Relaxed structures from a DFT study of the gas-phase silylation Zn(CH3)2 + Si2H6 → Zn(SiH3)(CH3) + SiH3CH3

They can include metastable forms and fragments. Learned potentials proposed many of the starting structures.

A free molecule (1 C, 6 H, 1 Si and 1 Zn atoms, singlet), relaxed in ωB97X-D3(BJ):
9
pbc="F F F"
Zn 0.176 0.157 0.01
C 1.642 1.443 0.082
H 2.12 1.563 -0.905
H 2.423 1.122 0.793
H 1.289 2.438 0.403
Si -1.596 -1.402 -0.08
H -1.105 -2.81 -0.13
H -2.458 -1.207 -1.282
H -2.493 -1.305 1.109
